Relaxed structures: Pmmn TaNi3(100) on I-42m V3S(101)

2 cells of TaNi3(100) on 1 of V3S(101), with [011] along [1-1-1]; the film is strained by +4.4% and +3.3% in the plane and −2.8% along its normal. The learned potential PET-MAD placed the film on the substrate, for up to three pairs of terminations. DFT then relaxed up to 6 Å on each side of the interface, with the rest of the substrate held and the rest of the film rigid, and the same atoms of each slab alone.

The interface (36 Ni, 12 S, 12 Ta and 36 V atoms), relaxed in r2SCAN+rVV10:
96
Lattice="7.0088 0 0 0.7291 6.9708 0 0 0 38.4" pbc="T T F"
S 1.342 5.218 7.696
V 6.268 6.226 7.952
V 3.681 5.485 8.058
S 5.595 1.524 8.173
V 6.854 3.443 8.349
V 3.275 0.854 8.434
V 0.826 0.52 8.797
V 2.138 3.208 8.989
S 5.435 4.868 9.491
V 4.368 2.896 9.717
V 5.228 0.256 10.234
V 0.742 5.116 10.21
V 3.296 5.781 10.255
V 7.067 2.49 10.554
V 2.597 1.259 10.912
S 0.474 0.269 11.127
V 2.566 3.495 11.65
V 5.181 4.643 11.763
V 5.039 2.024 12.156
S 7.387 3.998 12.312
S 4.731 6.913 12.287
V 2.571 6.091 12.605
V 6.95 6.261 12.908
V 0.658 1.746 13.024
S 3.998 3.601 13.502
V 2.921 1.5 13.776
V 1.801 4.16 14.159
V 6.211 3.76 14.359
V 4.417 5.793 14.39
V 5.539 1.137 14.567
V 1.856 6.837 15.033
S 6.72 5.914 15.216
V 1.026 2.138 15.707
V 3.626 3.339 15.816
V 3.554 0.804 16.311
S 5.762 2.533 16.379
S 3.334 5.691 16.507
V 1.198 4.755 16.596
V 5.497 4.859 16.869
V 6.224 0.366 17.121
S 2.324 2.458 17.609
V 1.475 0.22 17.974
V 7.123 2.826 18.263
V 4.514 2.188 18.506
V 2.925 4.495 18.518
V 4.742 6.569 18.56
V 7.373 5.452 18.856
S 5.308 4.277 19.087
Ni 6.483 0.647 19.757
Ni 2.922 6.242 20.432
Ta 1.722 1.822 20.478
Ni 4.162 1.089 20.624
Ni 6.146 2.936 20.641
Ni 1.27 4.325 20.578
Ni 3.643 3.644 20.68
Ta 5.559 5.602 21.101
Ni 0.218 1.693 22.537
Ta 1.349 6.156 22.518
Ni 2.722 0.74 22.585
Ni 2.142 3.356 22.636
Ni 5.271 0.268 22.734
Ta 4.635 2.695 22.734
Ni 6.798 4.114 22.674
Ni 3.723 5.19 22.66
Ni 1.11 4.581 24.639
Ta 5.589 5.396 24.587
Ni 6.717 0.284 24.659
Ni 4.183 1.054 24.697
Ta 1.722 1.91 24.659
Ni 6.219 2.805 24.682
Ni 3.529 3.804 24.696
Ni 3 6.337 24.65
Ni 5.216 0.004 26.694
Ni 2.754 0.759 26.692
Ni 7.119 1.716 26.695
Ta 4.576 2.63 26.685
Ni 2.077 3.49 26.694
Ni 6.623 4.245 26.692
Ni 3.979 5.202 26.695
Ta 1.437 6.116 26.685
Ni 6.677 0.295 28.723
Ni 4.203 1.077 28.723
Ni 6.16 2.837 28.723
Ni 3.537 3.78 28.723
Ni 1.063 4.562 28.723
Ni 3.02 6.323 28.723
Ta 1.706 1.923 28.756
Ta 5.575 5.408 28.756
Ta 4.576 2.631 30.635
Ta 1.436 6.117 30.635
Ni 2.707 0.812 30.739
Ni 7.169 1.734 30.729
Ni 2.053 3.441 30.729
Ni 6.576 4.297 30.739
Ni 4.029 5.219 30.729
Ni 5.922 6.926 30.729

The strained slab of Pmmn TaNi3(100) alone (36 Ni and 12 Ta atoms), relaxed in r2SCAN+rVV10:
48
Lattice="7.0088 0 0 0.7291 6.9708 0 0 0 24" pbc="T T F"
Ni 6.756 0.232 6.931
Ni 3.616 3.718 6.931
Ni 4.257 1.142 6.97
Ni 6.111 2.813 6.97
Ni 1.117 4.627 6.97
Ni 2.972 6.298 6.97
Ta 1.741 1.91 7.058
Ta 5.609 5.396 7.057
Ni 2.783 0.753 8.948
Ta 4.594 2.632 8.94
Ni 6.652 4.238 8.948
Ta 1.454 6.117 8.94
Ni 7.161 1.699 8.955
Ni 2.115 3.468 8.956
Ni 4.021 5.184 8.956
Ni 5.985 6.953 8.955
Ni 6.69 0.305 10.994
Ni 4.236 1.049 10.986
Ta 1.747 1.903 10.989
Ni 6.207 2.824 10.986
Ni 3.55 3.791 10.994
Ni 1.096 4.535 10.986
Ta 5.616 5.388 10.989
Ni 3.067 6.309 10.986
Ni 5.242 0.001 13.019
Ni 2.779 0.756 13.017
Ni 7.144 1.713 13.019
Ta 4.601 2.627 13.009
Ni 2.102 3.487 13.019
Ni 6.648 4.242 13.017
Ni 4.004 5.199 13.019
Ta 1.462 6.112 13.009
Ni 6.702 0.291 15.048
Ni 4.228 1.074 15.048
Ni 6.185 2.834 15.048
Ni 3.562 3.777 15.048
Ni 1.088 4.559 15.048
Ni 3.045 6.319 15.048
Ta 1.731 1.92 15.081
Ta 5.6 5.405 15.081
Ta 4.601 2.628 16.96
Ta 1.461 6.114 16.96
Ni 2.733 0.809 17.064
Ni 0.185 1.73 17.053
Ni 2.078 3.438 17.054
Ni 6.601 4.294 17.064
Ni 4.054 5.216 17.053
Ni 5.947 6.923 17.054

The interface (36 Ni, 12 S, 12 Ta and 36 V atoms), relaxed in r2SCAN+rVV10:
96
Lattice="7.0088 0 0 0.7291 6.9708 0 0 0 38.4" pbc="T T F"
S 7.239 6.127 7.529
V 5.981 4.013 8.065
V 4.37 0.108 8.433
V 6.691 1.539 8.456
V 1.523 4.008 8.623
V 2.33 6.418 8.632
S 1.961 1.718 8.972
V 4.138 2.595 9.044
V 4.074 4.855 9.747
V 6.659 5.979 9.849
V 6.537 3.348 10.284
S 5.499 1.266 10.431
S 1.874 5.292 10.524
V 3.304 0.545 10.631
V 0.753 0.682 10.961
V 2.145 3.054 11.065
S 5.53 4.916 11.639
V 4.428 2.832 11.855
V 3.365 5.508 12.267
V 5.172 0.165 12.473
V 0.713 5.129 12.496
V 7.041 2.565 12.661
V 2.57 1.162 13.054
S 0.377 0.34 13.32
V 2.57 3.468 13.798
V 5.172 4.639 13.928
V 5.055 1.99 14.328
S 0.415 3.975 14.518
S 4.676 6.925 14.476
V 2.519 6.069 14.668
V 6.903 6.274 15.037
V 0.647 1.736 15.23
S 4.029 3.492 15.73
V 2.875 1.46 15.987
V 1.88 4.139 16.381
V 6.219 3.771 16.497
V 4.323 5.736 16.466
V 5.418 1.325 16.823
S 6.592 5.995 17.236
V 1.72 6.826 17.158
V 1.096 2.059 18.026
V 3.745 3.073 18.262
S 2.965 5.321 18.385
V 3.171 0.52 18.513
S 6.032 2.898 18.667
V 0.784 4.625 18.684
V 5.243 5.155 18.905
V 5.781 0.404 19.032
Ni 0.943 0.225 20.374
Ni 7.182 2.848 20.598
Ni 2.33 4.667 20.63
Ta 2.656 2.092 20.713
Ni 4.706 3.753 20.84
Ni 4.243 6.45 20.817
Ni 5.162 1.326 20.949
Ta 6.729 5.549 21.131
Ta 6.938 1.318 22.736
Ni 1.662 3.289 22.715
Ni 2.355 0.575 22.757
Ni 6.212 3.801 22.82
Ta 3.806 4.883 22.837
Ni 1.409 5.8 22.816
Ni 4.216 2.354 22.868
Ni 5.484 6.853 22.883
Ni 0.901 0.239 24.831
Ni 5.306 1.207 24.832
Ta 2.697 2.116 24.827
Ni 7.255 2.934 24.821
Ni 2.12 4.659 24.838
Ta 6.591 5.582 24.782
Ni 4.787 3.714 24.859
Ni 4.082 6.467 24.854
Ni 2.357 0.524 26.864
Ta 6.87 1.386 26.854
Ni 4.325 2.295 26.863
Ni 1.68 3.253 26.861
Ni 6.226 4.01 26.864
Ta 3.73 4.871 26.854
Ni 1.185 5.781 26.863
Ni 5.549 6.739 26.861
Ni 0.896 0.232 28.892
Ni 5.286 1.176 28.892
Ta 2.728 2.09 28.925
Ni 7.24 2.939 28.892
Ni 4.765 3.718 28.892
Ni 2.146 4.662 28.892
Ta 6.597 5.575 28.925
Ni 4.1 6.425 28.892
Ta 6.871 1.385 30.805
Ta 3.731 4.87 30.805
Ni 2.379 0.572 30.898
Ni 4.274 2.277 30.898
Ni 1.727 3.201 30.908
Ni 6.248 4.058 30.898
Ni 1.134 5.762 30.898
Ni 5.596 6.687 30.908
